Relaxed structures: amorphous Si53Y30Al17 oxide

A learned potential made each cell by melting and quenching, and DFT then relaxed it at 0 K.

A cell of the glass, with its volume free (Al6O62Si19Y10), relaxed in r2SCAN+rVV10:
97
Lattice="10.8982 0 0 0 10.8982 0 0 0 10.8982" pbc="T T T"
Y 8.841 8.05 0.201
O 9.321 10.082 0.423
O 4.885 7.378 0.669
Si 7.229 2.023 0.852
O 0.76 5.456 0.854
Si 2.149 0.932 1.004
O 5.62 1.681 0.973
O 0.923 1.979 1.007
O 8.893 5.744 1.024
Si 10.204 4.734 1.075
O 2.235 7.977 1.135
Si 5.173 8.963 1.115
O 7.39 3.605 1.22
Si 7.316 5.197 1.172
O 6.685 8.955 1.681
O 1.656 10.466 1.761
O 8.105 1.404 2.062
O 3.203 1.564 2.125
Si 2.524 9.161 2.184
Si 4.787 1.926 2.328
O 10.093 3.753 2.323
O 4.121 9.441 2.265
O 6.742 6.068 2.372
O 4.852 3.512 2.726
Y 1.853 6.235 2.682
O 8.79 7.971 2.724
Y 9.144 10.394 2.825
Al 7.032 7.709 2.91
Al 9.119 2.496 3.048
O 2.385 4.142 3.391
O 10.282 1.269 3.458
O 5.374 1.07 3.563
O 10.889 6.207 3.612
O 2.034 8.554 3.619
Y 1.317 2.007 3.817
Si 3.892 3.955 3.97
Al 9.733 7.393 4.096
O 8.253 3.152 4.356
O 6.305 8.067 4.374
O 10.527 8.966 4.457
O 7.973 10.422 4.466
O 1.566 0.045 4.658
O 4.428 5.292 4.69
Si 1.195 9.405 4.802
O 3.883 2.647 4.981
Si 5.064 1.46 5.113
O 2.107 6.24 5.169
O 9.032 6.35 5.429
O 0.638 3.063 5.626
Y 0.307 5.137 5.609
Si 7.869 2.732 5.849
Si 3.585 6.193 5.795
O 4.37 0.211 5.854
O 6.362 2.053 5.87
Si 5.905 7.896 5.898
O 4.29 7.628 5.981
O 1.55 8.816 6.28
O 6.481 6.427 6.373
Y 8.482 10.338 6.441
Si 7.925 5.782 6.546
O 8.89 1.708 6.59
O 7.874 4.174 6.632
O 6.516 9.058 6.847
O 10.654 10.518 7.004
O 3.51 5.38 7.207
Y 0.252 1.687 7.304
Si 3.777 0.144 7.383
O 10.21 8.03 7.403
Si 0.506 9.172 7.493
O 2.446 1.086 7.555
O 0.113 5.461 7.888
O 8.462 6.253 8.011
O 3.822 9.574 8.052
O 4.928 0.944 8.283
Si 9.984 6.682 8.288
O 8.223 10.303 8.706
Si 3.671 5.582 8.81
Y 6.093 9.955 8.86
O 1.104 9.176 8.956
O 4.726 6.854 9.066
Y 3.49 2.328 9.205
O 1.421 3.421 9.336
O 10.402 1.299 9.435
O 2.287 6.204 9.444
O 4.217 4.289 9.527
Al 0.772 5.203 9.72
Y 2.897 8.524 9.788
O 10.315 6.838 9.858
Al 9.02 0.314 9.96
O 6.942 8.013 9.954
Si 5.821 6.901 10.287
O 7.74 1.474 10.361
Al 0.274 2.531 10.366
O 2.79 0.735 10.483
O 10.177 3.99 10.507
O 6.564 5.532 10.667
O 4.804 9.718 10.65

A cell of the glass, with its volume free (Al6O65Si19Y12), relaxed in r2SCAN+rVV10:
102
Lattice="11.0279 0 0 0 11.0279 0 0 0 11.0279" pbc="T T T"
O 7.894 6.11 0.04
O 3.756 3.329 0.13
Si 9.569 5.989 0.165
O 3.989 8.178 0.176
O 6.008 10.297 0.348
Al 4.278 9.892 0.351
Si 0.581 0.791 0.525
O 0.223 10.265 0.49
O 2.148 1.251 0.568
O 9.82 4.478 0.559
Al 6.81 4.805 0.635
O 8.214 0.499 0.97
Y 9.349 9.436 1.04
O 5.23 5.293 1.249
O 10.051 7.179 1.19
Y 9.205 2.574 1.272
Si 3.982 4.203 1.482
O 7.294 3.51 1.641
Si 6.813 11.007 1.592
O 2.77 5.182 1.809
O 0.044 1.402 2.002
O 3.597 9.985 1.968
O 1.655 8.16 2.227
O 5.803 0.983 2.348
Y 3.895 6.987 2.266
O 7.364 9.769 2.548
Al 0.054 7.481 2.594
Y 3.515 1.149 2.655
O 4.358 3.258 2.781
O 10.601 3.592 3.033
O 5.76 7.721 3.029
Si 2.377 9.42 2.953
O 10.177 8.913 3.128
Si 0.438 2.251 3.329
O 1.753 10.797 3.444
O 8.591 1.88 3.633
O 1.982 2.506 3.63
O 0.128 6.094 3.595
Y 6.568 2.795 3.657
Si 6.589 8.867 3.73
Si 10.272 4.853 4.054
O 3.172 8.628 4.138
O 8.706 5.12 4.253
O 3.536 6.099 4.39
O 10.917 1.452 4.644
O 7.836 8.328 4.645
O 5.723 9.897 4.621
Al 9.434 9.147 4.689
O 3.926 0.794 4.878
Y 3.208 3.998 4.934
Si 9.265 1.277 4.962
O 5.504 4.124 5.071
O 6.469 1.335 5.344
Si 3.236 7.425 5.27
O 9.147 10.75 5.297
Si 5.359 0.212 5.471
O 10.862 4.249 5.49
Y 1.766 0.475 5.613
O 10.188 7.924 5.752
O 1.785 7.135 5.938
Y 8.306 6.504 5.961
O 1.101 9.611 6.121
O 9.171 2.251 6.329
O 4.386 7.866 6.282
O 2.074 2.626 6.448
Si 0.622 8.146 6.479
Si 5.594 4.558 6.619
Si 9.929 3.731 6.733
O 6.365 5.948 6.935
O 5.074 10.679 7.039
O 4.027 4.572 7.068
O 8.955 4.853 7.252
O 6.415 3.449 7.475
Al 4.756 8.98 7.518
O 0.692 0.822 7.716
Si 1.275 2.334 7.82
O 8.28 7.686 7.872
O 10.851 3.14 7.966
O 0.428 7.826 8.053
O 1.308 5.256 8.286
O 8.19 10.531 8.286
Y 9.633 1.143 8.577
O 6.208 8.859 8.648
O 3.48 8.815 8.691
Si 7.944 9.003 8.721
Si 6.392 3.026 9.02
Si 0.705 6.552 9.008
O 2.259 2.553 9.093
Y 3.162 4.655 9.075
Y 6.755 6.482 9.058
Y 6.042 0.197 9.177
O 7.57 1.947 9.304
O 5.001 2.196 9.254
O 4.519 6.434 9.359
O 10.355 6.34 9.816
Si 3.471 7.631 9.76
O 6.447 4.356 9.942
O 2.017 6.917 10
O 3.973 0.112 10.204
Al 3.359 1.778 10.28
O 8.342 8.792 10.253
O 10.571 1.567 10.541

A cell of the glass, with its volume free (Al6O62Si19Y10), relaxed in r2SCAN+rVV10:
97
Lattice="11.0479 0 0 0 11.0479 0 0 0 11.0479" pbc="T T T"
O 3.46 0.916 0.037
O 3.462 7.043 0.11
O 6.478 7.791 0.272
O 6.86 5.186 0.439
O 0.516 10.253 0.387
Al 8.254 10.621 0.357
O 0.756 6.682 0.696
O 9.507 0.602 1.199
O 3.7 3.776 1.194
Si 6.958 6.647 1.258
O 6.748 2.465 1.439
Si 0.037 0.208 1.542
Y 2.392 5.677 1.51
O 7.726 9.587 1.646
O 0.91 1.594 1.715
O 8.385 6.577 2.088
Y 5.575 4.166 2.185
O 1.008 4.236 2.445
O 5.849 6.411 2.417
Si 0.768 2.742 2.87
O 0.181 10.508 2.968
Y 8.319 1.846 3.114
O 3.067 7.062 3.123
Si 7.461 9.66 3.219
O 10.431 2.356 3.664
O 7.174 3.661 3.692
Si 8.558 6.782 3.694
O 5.854 9.592 3.68
O 8.137 10.94 3.841
O 7.875 8.234 3.988
O 3.625 0.288 4.125
O 1.974 2.522 4.08
O 10.087 6.632 4.135
O 5.086 5.007 4.466
Y 5.567 7.34 4.466
Si 2.449 7.596 4.482
O 1.518 8.902 4.5
Si 0.581 10.196 4.469
O 7.588 5.892 4.726
Al 5.207 10.895 4.687
O 6.097 1.368 4.759
Si 2.674 1.262 4.929
Si 6.588 4.56 4.891
O 1.55 6.363 5.151
O 1.274 0.432 5.278
O 10.257 9.961 5.27
Si 10.952 6.078 5.4
O 11.009 4.482 5.455
O 3.69 7.801 5.508
O 8.473 2.083 5.605
Y 2.298 4.18 5.741
Si 6.929 2.022 5.971
Y 10.574 2.365 5.958
O 3.362 2.121 6.127
O 6.468 3.615 6.248
O 5.192 10.288 6.336
O 6.056 6.779 6.723
O 10.582 6.834 6.741
Si 9.939 10.268 6.813
O 3.675 4.783 7.225
O 8.421 9.847 7.151
O 10.204 0.729 7.332
O 6.382 1.36 7.394
O 1.13 3.257 7.404
Y 3.761 6.909 7.524
Si 5.605 10.949 7.725
O 10.96 9.455 7.751
Y 4.532 2.937 7.961
Al 0.292 7.763 7.987
Si 6.643 6.751 8.233
O 2.012 7.696 8.327
O 4.361 0.488 8.612
O 7.857 7.758 8.594
Si 7.937 9.37 8.634
O 6.414 9.942 8.679
O 7.095 5.281 8.808
Si 1.217 3.369 9.056
O 5.285 7.192 9.062
O 2.046 10.485 9.303
Y 0.022 0.135 9.404
O 2.844 3.115 9.439
O 0.841 4.823 9.635
O 10.816 7.548 9.601
O 0.367 2.169 9.688
O 8.859 9.966 9.843
Si 3.484 10.882 9.903
O 7.85 3.136 10.143
O 5.33 2.706 10.188
Si 7.839 4.755 10.181
Al 10.846 6.009 10.426
O 4.092 9.466 10.396
O 9.242 5.384 10.481
Al 4.872 7.919 10.634
Y 1.717 8.357 10.557
O 7.063 0.633 10.715
Si 6.741 2.174 10.876
Al 3.674 2.619 10.937

A cell of the glass, with its volume free (Al7O65Si19Y11), relaxed in r2SCAN+rVV10:
102
Lattice="11.0609 0 0 0 11.0609 0 0 0 11.0609" pbc="T T T"
O 3.281 0.995 0.115
O 7.945 3.346 0.317
Al 2.194 7.261 0.463
Y 6.912 10.338 0.747
O 5.348 2.836 0.84
O 1.789 5.612 0.841
O 8.966 6.099 0.801
O 3.965 7.338 0.819
O 10.893 3.767 1.038
Si 9.501 7.65 0.999
O 8.405 8.79 1.085
Y 4.476 5.112 1.158
O 2.452 3.207 1.313
O 0.227 1.057 1.544
O 6.47 5.56 1.554
Si 1.17 4.385 1.728
O 1.832 8.351 1.836
Y 9.309 2.365 2.138
Si 7.974 5.598 2.06
O 7.852 0.721 2.227
O 5.254 10.672 2.153
O 10.495 7.555 2.287
Y 4.271 1.442 2.362
Y 4.004 8.931 2.47
O 8.521 4.267 2.844
O 2.425 0.501 2.944
Si 0.598 8.445 2.897
Si 0.831 0.45 2.987
O 0.227 10.002 3.039
O 3.853 5.606 3.092
O 8.178 6.739 3.223
O 1.012 4.624 3.295
O 5.424 8.075 3.761
Al 7.378 0.796 3.919
O 11.052 1.389 3.985
O 5.795 1.638 4.086
Al 6.815 7.167 4.152
Si 4.637 5.228 4.399
O 1.006 7.899 4.414
O 8.549 2.016 4.489
O 6.246 5.495 4.497
O 3.212 9.264 4.537
O 4.318 3.635 4.682
O 7.409 10.464 4.928
Y 8.275 4.386 5.087
Al 10.093 1.821 5.402
Si 5.294 2.528 5.367
Y 0.54 5.255 5.373
Si 1.855 9.006 5.354
O 4.05 6.168 5.597
O 10.336 3.52 5.678
O 7.099 7.984 5.718
O 1.029 10.315 5.73
O 9.566 9.127 5.862
Si 7.984 9.347 5.913
Y 4.747 8.476 5.95
O 6.542 3.276 6.068
O 9.616 6.038 6.068
O 4.457 1.614 6.393
Al 10.68 10.15 6.684
O 9.992 0.704 6.833
O 2.32 8.374 6.776
O 1.968 5.517 6.984
Si 3.518 5.837 7.119
O 5.08 10.191 7.146
O 7.691 5.013 7.394
Si 5.204 0.676 7.521
O 7.712 9.789 7.513
Si 9.039 5.939 7.603
O 6.683 1.369 7.653
O 4.329 4.494 7.675
Al 7.111 3.312 7.783
O 4.228 7.133 7.837
O 8.593 7.408 8.203
O 0.188 9.234 8.322
O 8.623 2.888 8.547
Al 1.982 8.798 8.456
Y 8.515 0.81 8.671
O 10.076 5.377 8.681
Si 7.939 8.735 8.752
O 4.516 0.968 8.967
O 2.67 10.27 9.058
Si 4.601 4.213 9.232
O 6.04 3.37 9.365
O 9.057 9.73 9.554
O 2.25 7.76 9.841
O 6.744 8.611 9.768
O 3.352 3.42 9.9
Y 4.722 7.785 9.861
Si 10.598 9.274 9.855
Si 3.786 10.98 9.96
O 4.811 5.556 10.054
Y 9.72 3.931 10.16
O 1.14 2.014 10.27
O 6.934 1.061 10.478
O 9.731 1.476 10.562
O 0.321 10.457 10.616
O 4.68 9.899 10.74
O 10.546 7.946 10.766
Si 2.567 2.449 10.902
Si 6.602 2.6 10.879
Si 0.107 0.954 10.991

A cell of the glass, with its volume free (Al5O62Si19Y11), relaxed in r2SCAN+rVV10:
97
Lattice="10.7146 0 0 0 10.7146 0 0 0 10.7146" pbc="T T T"
O 5.326 4.755 0.045
O 2.376 0.5 0.128
O 4.954 9.866 0.271
O 10.052 3.946 0.709
O 9.012 9.539 0.721
O 1.743 2.887 0.76
Y 0.449 10.298 0.834
O 4.289 2.666 0.886
Y 3.302 4.753 1.43
O 2.864 8.817 1.63
Al 2.774 1.615 1.66
Si 4.274 9.706 1.737
O 7.243 6.12 1.797
Y 9.345 6.974 2.037
O 0.394 8.4 2.143
Y 6.241 1.915 2.196
Si 8.531 10.042 2.164
O 4.155 0.512 2.284
O 8.166 2.893 2.278
Si 9.538 3.699 2.309
O 7.025 10.599 2.39
O 1.505 0.569 2.525
O 9.675 0.32 2.641
O 4.681 5.867 2.739
Si 1.865 8.044 2.654
O 5.109 8.735 2.721
O 1.974 6.419 2.9
O 9.669 5.134 3.029
O 10.713 2.777 3.061
O 2.708 2.994 3.08
Si 6.241 5.943 3.054
O 8.371 8.718 3.119
Al 6.658 9.008 3.538
Al 0.259 0.655 3.735
O 6.614 4.588 3.928
Si 1.364 2.97 3.973
O 6.573 7.185 4.137
O 2.144 8.728 4.197
O 6.201 2.072 4.488
Al 1.569 5.898 4.615
Y 4.45 7.927 4.902
O 10.529 9.882 4.924
O 1.022 1.688 4.986
O 1.252 4.221 5.004
O 5.946 9.756 4.966
Si 6.192 3.575 5.121
O 0.391 7.121 5.09
Si 0.899 8.623 5.317
O 3.149 6.103 5.363
O 8.202 0.399 5.496
Al 6.447 0.608 5.552
O 4.739 3.942 5.722
Si 9.138 9.94 5.991
O 8.57 8.466 6.105
O 7.295 3.868 6.294
Y 7.745 6.489 6.263
Si 4.16 5.313 6.402
O 5.436 6.332 6.475
O 3.652 8.726 6.608
O 9.534 4.939 6.879
O 1.135 8.993 6.858
O 5.774 1.347 6.973
O 3.129 2.253 7.009
Y 1.103 2.744 7.084
Si 8.57 3.715 7.322
O 9.321 2.296 7.41
O 9.759 10.303 7.499
O 3.226 4.924 7.682
Si 4.502 1.942 7.762
Si 3.915 8.543 8.15
Si 0.558 9.896 8.067
O 1.411 0.59 8.312
O 1.2 6.462 8.288
O 8.128 6.765 8.34
O 5.381 9.143 8.456
O 5.021 3.143 8.76
Si 2.633 5.979 8.84
O 3.847 7.075 8.813
O 4.121 0.855 8.922
O 8.104 3.989 8.892
Y 10.18 5.533 9.026
O 2.786 9.345 9.03
O 0.543 3.521 9.126
Si 2.738 0.21 9.324
Y 8.326 1.696 9.432
Y 8.748 8.621 9.382
O 0.186 9.249 9.485
O 7.302 10.451 9.509
Si 6.056 9.455 9.886
Y 7.072 5.952 10.238
O 2.465 5.439 10.338
Si 5.283 3.185 10.359
O 6.773 8.092 10.387
O 10.265 1.493 10.527
Si 0.385 2.916 10.641
O 9.275 6.727 10.628
O 6.629 2.325 10.7

A cell of the glass, with its volume free (Al7O65Si19Y11), relaxed in r2SCAN+rVV10:
102
Lattice="11.048 0 0 0 11.048 0 0 0 11.048" pbc="T T T"
O 8.245 3.235 0.137
Si 4.862 5.823 0.211
O 8.372 8.889 0.203
O 9.917 1.022 0.352
Al 2.301 4.152 0.434
O 10.293 6.277 0.423
O 3.812 4.839 0.895
O 7.594 0.303 1.068
O 4.086 0.166 1.19
O 5.744 6.758 1.216
Y 4.361 8.879 1.158
Al 8.696 2.041 1.31
Y 10.085 10.144 1.271
O 0.375 8.258 1.708
Si 10.929 6.716 1.865
O 1.658 3.529 2.003
O 1.135 10.56 1.971
Y 2.462 1.333 2.116
O 10.075 2.648 2.337
O 1.213 5.964 2.395
Y 5.869 0.703 2.625
O 7.457 2.329 2.594
Y 7.202 7.639 2.772
O 2.898 8.673 2.762
Si 1.378 9.159 2.778
O 4.269 2.17 2.925
O 8.694 9.246 2.873
O 5.626 9.272 2.904
O 9.77 6.595 3.016
Si 1.39 4.568 3.233
O 9.867 0.295 3.309
Si 10.273 1.857 3.698
O 2.688 0.05 4.147
Al 7.902 3.148 4.085
O 11.022 4.559 4.143
O 8.276 4.836 4.063
Si 8.818 10.306 4.076
O 0.785 1.772 4.23
O 0.661 8.986 4.194
O 7.446 0.089 4.292
Si 9.674 5.555 4.326
O 2.44 4.316 4.418
Y 4.096 9.42 4.738
O 7.407 7.588 4.826
O 9.334 2.398 4.873
Y 4.36 2.945 4.873
O 5.171 0.501 5.14
O 6.607 2.518 5.088
O 5.151 4.916 5.124
Si 1.814 0.864 5.216
Si 6.693 0.932 5.511
O 9.4 9.892 5.478
O 3.08 7.729 5.619
Al 0.003 9.514 5.696
O 9.872 6.152 5.806
O 2.56 2.065 5.977
Y 1.172 3.828 6.201
O 0.958 10.946 6.216
O 5.977 9.084 6.331
Si 7.078 7.787 6.375
Si 5.249 5.338 6.641
O 1.289 6.024 6.738
O 7.502 0.808 6.853
Si 2.698 6.863 6.877
O 6.331 6.474 6.972
O 3.61 9.994 7.025
Al 10.812 6.839 7.1
O 0.093 8.567 7.164
O 3.8 5.764 7.276
O 8.232 8.126 7.437
O 5.51 3.993 7.569
Si 5.086 9.681 7.586
O 1.672 3.441 8.214
O 2.467 7.734 8.307
Y 1.633 10.214 8.351
O 5.697 10.934 8.399
Al 7.231 0.97 8.537
O 5.039 8.373 8.583
O 2.919 1.009 8.736
O 7.764 4.259 8.829
O 10.534 6.571 8.88
O 0.512 1.224 9.044
O 8.894 1.917 8.953
Si 6.195 3.866 9.028
Si 1.838 2.168 9.151
Y 9.265 8.495 9.189
O 6.12 2.236 9.393
Si 3.657 8.103 9.358
O 8.074 10.73 9.545
Al 10.024 0.674 9.7
Si 8.809 3.389 9.713
O 10.246 4.131 9.72
O 10.686 10.012 9.742
O 3.151 9.502 10.046
Y 4.487 0.614 10.127
O 5.596 4.939 10.096
Si 10.938 5.538 10.113
O 1.407 5.277 10.506
O 3.943 7.068 10.567
O 2.373 2.53 10.704
O 5.862 9.859 10.864
Si 7.409 10.192 10.979
